Relaxed structures from a DFT study of a Ge dangling bond (backed by two Si and one Ge) near the interface of SiO2 on relaxed Si0.5Ge0.5(001)

They can include metastable forms and reference structures, such as a clean host or a free molecule. Learned potentials proposed many of the starting structures, and made any amorphous part.

A reaction's end (Ge47H5O72Si89, net moment 1 μB), relaxed in HSE06:
213
Lattice="11.1006 0 0 0 11.1006 0 0.0499 0.6202 30.3851" pbc="T T T"
O 10.431 5.559 0.148
O 10.954 0.361 0.351
O 5.381 9.187 0.416
Ge 6.651 1.159 0.526
Ge 1.689 7.324 0.497
O 3.548 10.959 0.463
Si 4.705 4.795 0.727
Si 0.968 1.472 0.794
Si 6.623 6.306 0.765
Si 9.936 10.273 0.831
Si 9.524 4.459 0.922
Si 5.859 8.312 1.719
Si 2.718 0.333 1.826
Ge 5.642 2.934 1.922
Si 2.86 5.75 1.896
Ge 0.119 8.57 1.946
Si 8.238 0.167 2.057
Ge 10.992 3.046 2.106
Si 8.203 5.656 2.343
Ge 4.241 7.198 3.236
Ge 4.134 1.601 3.296
Si 1.469 4.389 3.316
Si 6.988 9.747 3.308
Si 1.547 9.91 3.308
Ge 9.741 7.186 3.365
Ge 9.607 1.583 3.458
Si 6.944 4.169 3.558
Ge 5.542 11.189 4.644
Ge 0.048 0.136 4.696
Si 2.799 3.004 4.714
Ge 0.046 5.724 4.725
Ge 5.521 5.689 4.735
Si 2.873 8.549 4.705
Si 8.38 8.536 4.773
Si 8.34 2.928 4.93
Ge 1.445 1.573 6.095
Si 4.125 4.349 6.141
Ge 1.476 7.138 6.094
Ge 7.005 7.085 6.106
Si 4.176 9.894 6.123
Si 9.74 9.898 6.132
Ge 6.944 1.465 6.156
Si 9.747 4.357 6.161
Si 2.804 0.153 7.492
Ge 0.056 2.98 7.518
Ge 5.561 2.966 7.5
Si 2.781 5.708 7.513
Si 8.359 5.697 7.518
Ge 0.053 8.537 7.51
Ge 5.602 8.534 7.491
Si 8.364 11.217 7.528
Ge 4.148 1.565 8.901
Ge 9.727 1.554 8.891
Si 1.446 4.344 8.909
Si 7.001 4.321 8.889
Ge 4.167 7.121 8.871
Ge 9.712 7.118 8.895
Si 1.461 9.899 8.903
Si 7.008 9.876 8.907
Si 2.811 2.994 10.284
Si 8.375 2.968 10.267
Ge 5.575 5.699 10.257
Ge 11.111 5.68 10.279
Si 2.818 8.524 10.275
Si 8.349 8.525 10.286
Ge 0.052 11.255 10.303
Ge 5.599 11.261 10.275
Ge 1.452 7.079 11.648
Si 4.187 9.893 11.642
Ge 1.463 1.602 11.701
Ge 7.024 1.584 11.678
Si 9.709 4.316 11.675
Si 4.168 4.354 11.659
Ge 6.977 7.112 11.667
Si 9.718 9.88 11.653
Ge 5.627 3.062 13.04
Si 8.329 5.674 13.023
Ge 11.113 8.473 13.012
Si 8.386 11.244 13.047
Si 2.88 11.271 13.029
Ge 0.041 3.017 13.111
Si 2.778 5.654 13.066
Ge 5.551 8.53 13.063
Si 1.412 9.924 14.26
Ge 4.281 1.605 14.408
Ge 9.715 7.005 14.413
Ge 4.083 7.11 14.424
Si 7.038 9.858 14.402
Ge 9.707 1.586 14.46
Si 6.964 4.445 14.504
Si 1.458 4.342 14.559
Si 8.333 3.037 15.806
Si 8.381 8.468 15.756
Ge 0.091 11.225 15.75
Ge 5.732 11.267 15.792
Si 2.834 2.885 15.866
Ge 5.52 5.84 15.92
Ge 0.051 5.752 15.972
Si 2.928 8.216 16.221
Si 2.009 0.877 16.934
Si 10.179 9.432 16.93
Ge 3.765 10.323 16.864
Si 0.794 7.778 17.119
Si 7.129 1.58 17.158
Si 4.216 4.273 17.225
Ge 9.829 4.158 17.328
Si 6.949 7.312 17.25
H 3.619 7.411 17.302
H 10.819 3.087 17.808
O 8.336 0.946 18.1
O 7.641 6.189 18.192
O 6.382 8.448 18.303
Si 5.473 2.653 18.391
O 3.257 5.009 18.376
H 4.003 10.108 18.357
O 9.782 9.873 18.468
O 1.799 0.774 18.589
O 4.265 1.616 18.78
O 0.95 7.689 18.774
Si 8.778 5.444 19.058
Si 8.893 11.004 19.2
Si 2.844 1.562 19.543
O 0.859 5.208 19.522
Si 2.326 4.568 19.625
O 9.789 6.575 19.643
O 2.146 2.994 19.683
O 6.118 3.102 19.807
Si 0.285 6.685 19.846
Si 6.542 9.075 19.787
O 7.582 10.304 19.845
O 9.825 0.654 20.309
O 8.066 4.742 20.337
O 5.097 9.599 20.324
Si 6.637 4.192 20.857
O 5.525 5.36 20.932
O 7.048 7.951 20.855
O 3.149 0.992 21.007
O 2.943 5.003 21.042
O 3.871 7.412 21.095
O 0.634 7.126 21.352
Si 4.154 5.898 21.574
Si 4.305 8.896 21.557
Si 10.404 11.395 21.785
O 3.015 9.725 22.031
O 9.926 9.878 22.026
O 0.906 11.413 22.023
Si 2.502 11.254 22.214
O 6.816 3.45 22.266
Si 6.82 7.946 22.46
O 5.406 8.703 22.752
O 9.746 1.268 22.88
Si 0.5 6.886 22.938
O 6.825 6.442 23.029
O 4.153 5.797 23.186
O 7.985 8.687 23.242
O 10.975 5.443 23.288
Si 9.517 9.097 23.364
O 10.575 7.929 23.587
O 3.039 0.656 23.654
O 1.92 7.05 23.67
Si 6.498 3.037 23.788
O 5.109 2.241 23.909
Si 9.224 1.958 24.236
O 9.743 3.457 24.225
O 7.616 1.987 24.281
Si 3.174 6.324 24.363
Si 10.06 4.98 24.535
Si 7.114 5.905 24.531
Si 3.997 1.408 24.724
O 6.504 4.408 24.667
O 8.71 5.843 24.703
O 9.54 10.005 24.662
O 2.739 5.057 25.245
O 3.918 7.397 25.305
O 3.097 2.48 25.515
O 9.755 1.25 25.59
O 6.488 6.962 25.593
O 4.66 11.515 25.832
O 10.862 5.109 25.921
Si 10.112 10.81 25.893
O 0.616 10.622 26.022
Si 3.147 3.893 26.272
Si 5.162 7.569 26.322
O 5.232 9.127 26.763
O 4.578 4.172 26.962
Si 4.475 10.522 27.112
O 9.44 10.233 27.248
O 2.883 10.289 27.302
Si 1.41 10.9 27.407
O 2.121 3.853 27.49
Si 10.596 5.035 27.502
O 1.337 1.378 27.673
O 4.947 6.686 27.66
O 9.096 5.546 27.845
O 10.784 3.511 28.059
Si 5.141 5.143 28.119
O 0.562 6.033 28.211
Si 1.155 2.85 28.274
O 6.688 4.708 28.278
O 4.994 11.131 28.54
Si 10.142 9.689 28.597
O 0.602 10.161 28.597
O 10.202 8.095 28.753
Si 7.962 5.392 28.982
Si 0.158 7.042 29.412
O 4.402 4.991 29.549
H 7.427 2.295 29.675
O 7.436 6.788 29.659
O 1.567 2.817 29.826
O 9.326 10.308 29.838
O 8.575 4.441 30.16
Si 5.052 11.256 30.179
H 2.771 8.939 30.355
